Relaxed structures: amorphous Al60Si26B14 oxynitride with 25% N

A learned potential made each cell by melting and quenching, and DFT then relaxed it at 0 K.

A cell of the glass, with its volume free (Al25B6N15O46Si11), relaxed in r2SCAN+rVV10:
103
Lattice="10.4705 0 0 0 10.4705 0 0 0 10.4705" pbc="T T T"
N 1.163 3.556 0.28
Al 5.611 5.293 0.467
O 8.571 10.212 0.519
O 6.274 8.841 0.687
O 1.131 9.467 0.689
B 4.281 0.966 0.784
N 2.87 1.23 0.779
O 3.414 8.518 0.847
Al 8.516 1.521 0.925
O 5.252 3.727 1.256
N 0.224 6.109 1.361
Al 10.125 10.011 1.404
Si 1.288 4.77 1.488
Al 2.615 10.083 1.612
O 2.841 5.281 1.661
O 7.049 1.405 1.829
O 10.028 1.274 1.922
Al 6.511 10.138 1.86
Al 3.331 7.048 1.967
N 4.706 0.376 2.08
N 5.052 6.35 2.062
Al 4.384 4.651 2.512
Al 5.613 2.328 2.588
O 7.619 6.267 2.569
O 9.943 8.902 2.734
Al 0.403 7.323 2.814
O 1.09 3.96 2.931
O 2.077 7.484 3.033
Al 0.007 2.491 3.114
Al 6.198 7.354 3.109
O 7.183 8.947 3.167
O 1.935 10.118 3.186
B 8.65 6.294 3.3
O 3.892 3.209 3.367
O 6.427 3.609 3.522
O 9.06 3.219 3.698
O 4.606 8.616 3.785
Al 4.531 10.373 3.878
Al 8.783 9.236 4.028
O 5.871 1.078 4.141
O 1.362 1.93 4.12
N 9.671 6.638 4.067
Al 2.37 3.397 4.19
O 8.538 0.469 4.328
Si 7.72 3.643 4.423
Si 1.911 0.452 4.554
O 5.825 6.645 4.72
O 3.273 6.058 5.043
O 3.405 0.377 5.145
Si 7.168 0.819 5.078
Al 4.288 7.456 5.069
O 7.846 4.993 5.242
O 9.643 8.761 5.607
O 0.864 0.155 5.707
O 7.453 2.421 5.681
Al 9.279 6.991 5.848
N 2.388 3.938 5.872
B 2.807 5.269 6.056
Al 6.72 6.049 6.071
O 6.758 10.141 6.076
O 7.726 7.336 6.542
Si 0.352 9.384 6.587
O 4.575 8.051 6.719
N 1.658 8.325 6.827
N 10.314 6.146 7.055
Si 7.481 2.677 7.411
N 2.704 5.748 7.507
Al 3.253 9.273 7.494
Al 6.128 9.32 7.482
Al 2.078 3.709 7.646
O 5.823 5.55 7.574
O 8.58 1.538 7.744
N 7.975 4.284 7.731
Si 1.311 6.841 7.686
O 4.634 10.417 7.76
O 6.001 2.434 7.901
Si 9.639 4.833 7.852
N 10.182 10.177 8.011
B 8.811 0.236 8.072
N 0.246 3.552 8.082
Al 4.311 6.594 8.152
B 6.85 4.992 8.447
O 7.763 9.908 8.458
Al 4.623 1.572 8.581
N 3.058 2.582 8.736
O 2.042 10.107 8.737
B 0.801 0.281 8.76
O 3.547 8.202 8.912
O 6.165 8.183 8.861
N 1.02 7.173 9.357
O 0.695 1.369 9.599
O 9.654 5.161 9.577
Si 10.258 3.444 9.741
O 6.86 5.072 9.761
O 4.596 6.326 9.925
Al 2.036 8.589 9.877
Al 7.661 8.806 9.913
Si 2.129 2.194 10.1
O 5.13 1.049 10.206
Al 4.916 8.124 10.183
O 8.914 2.782 10.321
Si 10.161 6.621 10.28
O 8.903 7.626 10.263

A cell of the glass, with its volume free (Al25B6N15O44Si10), relaxed in r2SCAN+rVV10:
100
Lattice="10.3528 0 0 0 10.3528 0 0 0 10.3528" pbc="T T T"
O 9.297 2.64 0.145
Al 3.973 6.013 0.121
Al 0.745 2.581 0.342
Al 4.585 2.08 0.35
O 3.927 7.747 0.369
Al 7.977 1.549 0.529
O 2.37 5.573 0.538
O 6.345 2.162 0.815
O 7.827 6.476 0.81
Si 6.828 9.414 0.885
B 6.668 6.04 1.028
N 0.135 5.804 1.14
Si 9.43 7.116 1.124
N 5.447 5.571 1.238
N 8.168 10.302 1.299
O 1.626 2.42 1.874
N 5.577 9.07 1.866
O 4.314 2.595 2.035
Al 3.782 8.247 2.041
Al 1.554 5.647 2.303
O 0.374 0.011 2.389
N 9.151 8.092 2.512
Si 9.24 9.788 2.527
O 3.264 9.888 2.521
Al 6.09 2.624 2.637
O 3.162 4.851 2.631
Al 1.893 0.705 2.656
O 2.062 7.342 2.843
O 7.908 2.638 2.893
Al 2.853 3.126 3.037
Al 4.752 5.452 2.966
Al 4.961 10.176 3.151
N 4.224 7.21 3.621
O 5.892 1.179 3.664
O 8.827 5.553 3.784
O 8.635 0.233 3.912
O 2.686 1.556 3.947
N 5.746 4.13 3.942
O 1.065 4.735 3.898
B 2.81 7.138 3.983
Al 8.619 7.376 4.084
Si 8.539 1.844 4.152
N 6.839 7.007 4.298
Al 7.188 5.245 4.453
Al 9.842 4.483 4.711
O 5.461 9.411 4.742
N 9.84 2.632 4.846
O 3.294 3.852 4.801
Si 5.438 7.738 4.779
O 2.252 6.701 5.189
Si 4.791 3.523 5.302
Al 6.034 0.678 5.505
Al 2.02 4.833 5.515
N 9.595 8.06 5.458
O 7.409 2.038 5.557
O 2.849 9.7 5.567
Al 2.983 1.094 5.686
O 4.684 1.897 5.719
N 7.905 4.484 5.968
Al 0.698 7.163 6.024
O 4.85 7.099 6.106
Si 0.213 1.951 6.235
O 1.767 2.206 6.229
O 0.284 5.356 6.224
O 10.097 0.414 6.361
B 7.512 3.174 6.374
O 5.032 4.28 6.682
Si 9.837 9.196 6.694
O 6.447 0.077 7.083
Al 2.783 9.22 7.236
O 2.298 4.57 7.28
N 0.979 8.461 7.368
O 3.231 0.625 7.647
O 10.124 2.805 7.584
Si 7.705 5.017 7.615
O 7.266 3.252 7.778
Al 5.115 6.871 7.756
O 8.655 9.232 7.832
Al 3.853 4.134 8.01
O 6.777 6.239 7.986
Al 0.581 4.669 8.051
O 4.124 8.375 8.157
Si 7.374 10.108 8.351
O 9.021 4.769 8.536
B 3.651 1.316 8.762
Al 8.812 2.812 8.754
O 4.323 5.666 8.812
N 4.031 2.656 9.041
O 0.925 6.242 9.037
O 7.989 1.154 9.051
Al 0.705 8.017 9.171
N 6.426 9.347 9.602
O 0.975 4.045 9.733
Al 4.537 9.127 9.72
O 1.916 9.159 9.775
B 2.192 0.115 9.989
N 3.703 0.446 10.044
O 1.265 1.087 9.973
O 9.678 8.079 10.211
B 1.038 5.463 10.304

A cell of the glass, with its volume free (Al25B6N15O46Si11), relaxed in r2SCAN+rVV10:
103
Lattice="10.3437 0 0 0 10.3437 0 0 0 10.3437" pbc="T T T"
Si 7.82 0.172 0.092
Al 3.451 3.735 0.068
N 2.638 8.163 0.384
N 7.154 6.04 0.52
Si 4.304 8.356 0.646
Si 5.251 1.001 0.741
Al 1.313 9.498 0.722
Si 8.071 4.62 0.786
Al 8.314 7.733 0.797
Al 0.458 4.239 0.909
O 7.351 9.211 0.9
O 4.485 9.964 0.855
O 10.026 8.651 0.965
O 1.37 1.049 1.09
O 8.562 1.169 1.115
O 7.09 3.405 1.336
N 4.295 4.57 1.481
Al 5.617 5.9 1.562
O 9.215 4.811 1.958
O 1.577 5.019 2.032
O 4.805 7.429 1.982
O 0.195 2.843 2.107
B 1.125 1.836 2.19
N 5.788 1.467 2.325
Al 7.67 1.982 2.336
Al 5.436 3.427 2.481
O 8.509 7.527 2.564
Al 9.746 8.803 2.747
O 1.32 9.357 2.744
Al 3.059 4.727 2.938
O 6.384 5.027 3.028
B 2.543 8.838 3.293
N 3.702 9.524 3.407
O 9.616 0.086 3.453
N 1.716 1.603 3.517
Al 9.737 3.796 3.479
Al 5.214 0.13 3.6
O 2.461 7.502 3.714
O 4.21 3.484 3.82
Al 4.461 7.87 3.788
Si 0.827 0.221 3.905
O 8.221 2.82 3.858
O 6.036 8.713 3.954
Al 8.766 6.673 4.054
O 9.894 5.376 4.289
O 4.668 6.153 4.367
Al 1.045 6.373 4.413
O 10.141 7.862 4.366
O 2.354 5.186 4.508
Si 6.175 5.509 4.588
B 1.632 2.449 4.746
O 5.99 0.887 4.948
O 0.39 3.071 4.918
B 6.931 8.189 4.877
N 7.23 6.759 4.986
O 1.175 10.026 5.339
O 6.208 4.068 5.442
Al 4.285 3.513 5.632
Al 3.191 6.384 5.645
O 7.605 9.104 5.613
Al 7.688 2.859 5.677
N 2.526 2.632 5.846
O 4.136 7.922 5.874
Al 0.503 8.569 5.994
O 3.634 0.181 6.076
Si 6.778 0.104 6.154
N 1.413 6.965 6.2
O 8.828 3.857 6.641
O 3.978 5.062 6.592
N 7.855 1.279 6.653
Al 0.308 3.494 6.724
Si 3.273 1.527 6.892
Si 4.154 9.211 6.878
O 4.738 2.382 7.107
O 9.818 9.299 7.18
O 5.711 9.682 7.196
O 0.817 4.961 7.487
B 0.965 6.312 7.475
Al 9.278 0.654 7.625
O 5.986 6.107 7.958
N 10.208 2.219 8.132
Si 4.517 5.505 8.083
N 3.009 8.99 8.118
N 2.629 1.178 8.375
Al 8.73 3.397 8.421
B 2.239 10.141 8.563
O 3.336 6.383 8.701
N 0.808 7.189 8.657
Al 5.508 2.645 8.771
O 7.065 3.315 8.785
Al 9.928 8.648 8.881
O 4.451 4.157 8.991
Si 2.384 7.667 9.09
O 8.71 10.227 9.141
Al 6.743 6.987 9.244
O 8.403 7.652 9.306
N 1.003 10.012 9.32
Al 1.166 1.684 9.416
O 6.408 0.911 9.914
O 5.323 7.824 9.87
O 9.262 4.219 10.003
O 1.715 3.373 10.202
O 4.431 2.188 10.309

A cell of the glass, with its volume free (Al24B5N15O43Si11), relaxed in r2SCAN+rVV10:
98
Lattice="10.3336 0 0 0 10.3336 0 0 0 10.3336" pbc="T T T"
Si 10.246 6.149 0.162
O 10.332 2.544 0.488
Al 3.268 2.622 0.56
N 4.929 3.477 0.562
N 6.262 6.054 0.587
O 3.582 8.653 0.631
Al 6.373 2.303 0.995
Al 4.57 10.159 1.096
Al 2.682 7.163 1.167
Al 7.635 9.876 1.212
N 9.365 6.951 1.297
Si 5.132 5.072 1.397
O 3.31 1.032 1.54
O 3.695 5.816 1.501
Al 7.545 6.809 1.571
O 9.406 10.049 1.597
O 7.564 3.26 1.793
O 2.262 3.432 1.795
N 6.204 0.621 1.927
Si 0.725 2.844 1.87
Al 10.258 8.289 2.179
O 7.419 8.482 2.236
O 1.501 7.457 2.531
O 10.027 3.785 2.696
N 0.902 1.411 2.829
Si 9.875 0.415 3.039
Si 8.551 3.204 3.027
Si 2.588 1.101 3.067
N 5.316 4.569 3.082
O 7.271 6.433 3.332
O 8.565 1.503 3.378
Al 3.513 4.005 3.374
Al 6.661 0.758 3.712
O 2.694 9.98 3.73
N 10.113 9.231 3.846
N 3.537 2.238 3.899
O 2.354 4.99 4.029
Si 6.598 5.074 4.042
Al 7.789 8.127 3.964
Al 1.491 6.395 4.122
N 8.017 4.113 4.351
O 10.136 6.076 4.592
Al 1.481 9.179 4.726
N 7.208 9.696 4.704
O 5.407 1.081 5.029
B 4.093 1.607 5.038
O 2.228 7.642 5.148
Si 9.377 4.81 5.256
O 10.32 3.518 5.546
O 6.219 5.597 5.547
O 7.853 7.363 5.636
B 6.528 6.89 5.808
O 9.401 1.055 5.932
O 5.561 7.818 6.005
Al 5.772 9.72 5.998
Al 8.415 9.968 6.083
O 3.328 1.343 6.165
O 3.995 9.412 6.317
O 1.592 9.925 6.33
Al 3.614 7.58 6.364
O 3.725 5.891 6.494
Si 10.057 2.354 6.636
O 8.88 5.338 6.749
B 2.959 10.331 6.733
O 9.559 8.892 6.859
Al 9.139 7.153 7.069
O 1.098 1.955 7.433
O 3.068 3.824 7.363
N 7.065 10.09 7.439
B 3.752 4.964 7.45
O 0.452 6.767 7.659
Al 0.451 9.856 7.795
Al 2.945 2.156 7.852
N 9.098 2.761 7.991
O 2.917 0.177 8.143
O 2.997 7.781 8.138
O 4.78 2.169 8.314
Al 8.598 4.448 8.287
O 7.704 7.324 8.274
Al 8.123 1.214 8.565
O 6.928 4.7 8.598
O 4.619 5.167 8.6
Si 6.957 8.801 8.607
Si 1.476 7.413 8.706
O 5.475 8.052 8.799
O 9.78 0.552 8.868
Al 5.596 3.621 9.052
Al 6.077 6.264 9.068
O 0.978 8.883 9.132
Al 3.845 9.14 9.092
B 5.5 1.263 9.151
Al 0.41 2.103 9.184
O 2.235 2.347 9.539
N 6.758 1.94 9.56
O 9.512 5.1 9.605
N 4.971 0.123 9.725
O 7.655 9.37 9.927
N 1.501 6.541 10.187

A cell of the glass, with its volume free (Al25B6N15O46Si11), relaxed in r2SCAN+rVV10:
103
Lattice="10.441 0 0 0 10.441 0 0 0 10.441" pbc="T T T"
O 10.274 5.82 0.14
O 7.205 1.762 0.394
O 4.52 6.134 0.422
Al 2.592 8.825 0.444
Al 4.44 4.28 0.498
N 10.169 0.69 0.589
B 0.05 2.094 0.558
Al 0.234 7.432 0.773
O 7.842 5.331 1.067
O 4.214 8.762 1.332
O 7.593 9.835 1.363
O 2.327 10.354 1.434
Al 5.362 7.41 1.496
O 1.843 7.501 1.5
Si 6.898 0.888 1.73
O 1.587 4.544 1.765
O 9.367 7.721 1.939
O 5.321 0.691 2.022
O 0.346 2.392 1.972
O 4.414 3.489 1.991
Al 0.805 0.574 2.08
Si 8.119 8.718 2.404
Al 3.875 10.157 2.373
Al 8.433 5.977 2.535
N 6.953 7.473 2.547
Si 0.54 3.892 2.848
O 7.602 1.467 3.021
O 9.682 4.862 2.961
O 4.43 6.835 3.05
Al 2.645 7.229 3.032
Al 4.303 2.453 3.319
O 0.425 10.246 3.572
O 3.457 0.903 3.662
B 6.674 7.196 3.949
N 3.37 8.744 3.927
O 8.449 9.303 3.888
O 1.761 6.16 4.027
B 4.554 7.918 4.028
O 7.471 6.029 4.266
N 0.665 3.254 4.44
O 5.641 2.486 4.467
Si 9.649 10.179 4.62
Al 7.234 1.749 4.726
O 3.342 3.316 4.696
N 5.795 7.991 4.74
O 9.071 1.209 5.01
B 0.926 6.109 5.032
Al 3.207 10.205 5.024
O 10.159 6.874 5.213
Al 9.617 2.857 5.339
Al 1.982 2.616 5.501
N 7.884 3.412 5.506
Si 7.22 4.946 5.535
Al 4.759 3.418 5.687
O 1.989 0.832 5.805
O 6.657 0.547 6.041
N 5.61 4.994 5.96
Al 6.133 9.235 6.114
O 9.99 9.554 6.065
O 4.371 9.731 6.319
N 1.056 5.633 6.418
B 0.056 6.657 6.555
O 8.025 5.449 6.904
O 4.54 2.347 7.056
O 3.584 5.034 7.083
B 4.877 5.545 7.06
O 9.791 2.964 7.182
Al 1.538 0.077 7.325
N 7.347 8.359 7.252
O 2.078 8.867 7.269
Al 9.103 8.823 7.361
N 1.872 3.1 7.524
Si 2.054 4.852 7.539
Al 5.821 1.2 7.565
Al 8.204 3.652 7.578
O 10.271 7.443 7.645
Al 7.209 6.656 7.898
N 5.391 6.369 8.091
Al 3.823 9.51 8.052
O 7.087 2.365 8.223
N 0.233 0.738 8.339
Si 0.421 2.429 8.347
O 2.942 0.59 8.404
O 5.656 10.018 8.407
Al 1.573 7.694 8.541
Al 3.461 2.35 8.607
O 1.727 5.748 8.905
Al 7 9.027 9.063
O 8.756 9.575 9.051
O 8.543 4.248 9.17
O 8.177 6.818 9.34
N 3.383 8.096 9.267
O 4.992 1.785 9.396
Si 4.729 7.07 9.474
Si 6.357 2.592 9.744
Si 10.23 10.179 9.659
O 3.087 3.735 9.878
N 0.386 2.997 9.953
O 5.929 4.081 10.042
N 0.757 8.732 9.951
Si 8.666 5.493 10.148
O 6.002 7.96 10.138
Al 1.401 4.509 10.432

A cell of the glass, with its volume free (Al25B6N15O46Si11), relaxed in r2SCAN+rVV10:
103
Lattice="10.4011 0 0 0 10.4011 0 0 0 10.4011" pbc="T T T"
O 1.298 0.282 0.131
O 8.18 2.638 0.191
N 5.612 2.87 0.157
Al 0.727 6.835 0.242
O 7.534 7.587 0.345
N 1.378 5.209 0.891
Si 0.115 9.964 0.981
O 6.674 10.013 1.119
N 9.01 5.636 1.404
B 5.304 3.292 1.53
N 0.362 8.245 1.537
O 3.363 9.592 1.503
O 4.05 3.552 1.928
Al 8.045 2.948 1.979
Al 0.191 4.78 2.223
O 10.204 0.398 2.314
O 4.996 1.141 2.318
O 6.398 3.657 2.346
Al 9.25 7.139 2.365
Si 6.4 0.313 2.495
Si 3.576 0.411 2.468
O 2.441 1.552 2.673
O 9.518 3.378 2.759
O 7.552 1.456 2.855
O 2.837 7.326 2.947
Si 1.323 7.842 2.987
O 5.799 6.905 3.102
Al 3.067 3.716 3.378
N 0.296 6.476 3.385
O 1.329 3.884 3.486
O 8.036 7.575 3.557
B 6.948 6.513 3.703
Al 4.205 6.651 3.794
Al 10.324 0.025 3.976
O 4.275 4.886 4.05
N 6.247 9.932 3.993
Al 5.917 4.12 4.085
O 1.025 9.051 4.067
O 3.484 10.319 4.136
Al 2.302 1.245 4.396
Al 10.233 3.106 4.405
N 7.208 5.357 4.441
Al 7.661 8.96 4.576
O 8.759 10.319 4.641
Al 7.532 1.385 4.756
Al 4.79 9.415 4.926
O 3.223 2.61 4.97
O 6.116 2.611 5.022
Si 0.499 6.014 4.982
N 0.631 1.413 5.097
O 8.608 2.786 5.244
O 4.349 7.719 5.224
O 10.005 4.702 5.306
O 2.007 5.756 5.4
Al 8.198 4.559 5.744
O 0.062 7.299 5.959
N 7.488 8.491 6.31
O 7.093 0.828 6.495
Si 3.394 2.858 6.6
Si 0.82 1.125 6.85
O 3.761 4.367 6.773
O 1.812 10.072 6.777
Al 6.354 2.43 6.927
Al 8.932 7.59 6.932
Al 1.168 8.421 6.909
N 4.947 9.631 6.853
O 6.682 4.214 6.976
Al 2.624 5.614 6.991
Al 4.498 7.809 7.047
O 8.575 5.881 7.057
Si 6.699 9.746 7.11
O 4.638 1.937 7.19
Al 3.632 0.41 7.53
N 2.186 1.999 7.459
N 2.704 7.47 7.5
O 5.531 6.57 7.594
O 10.015 8.746 7.789
N 9.989 1.134 8.019
O 9.405 4.014 8.167
B 8.623 5.088 8.227
Si 6.146 5.241 8.207
O 7.043 2.282 8.617
N 2.017 5.488 8.723
O 7.328 9.694 8.659
Al 9.183 10.029 8.69
B 2.367 6.88 8.811
O 4.897 4.55 9.01
Al 9.517 2.58 9.115
O 3.335 0.284 9.228
N 7.55 5.334 9.193
Al 2.033 1.562 9.525
O 9.756 6.71 9.508
O 4.938 8.546 9.671
O 0.805 2.945 9.792
B 4.558 3.508 9.785
B 6.901 2.612 9.905
O 3.164 3.188 9.882
O 2.207 7.727 9.913
Si 1.802 4.316 9.972
Al 6.555 8.906 10.207
Al 3.422 9.166 10.219
Si 8.386 6.278 10.372
O 9.259 9.916 10.39
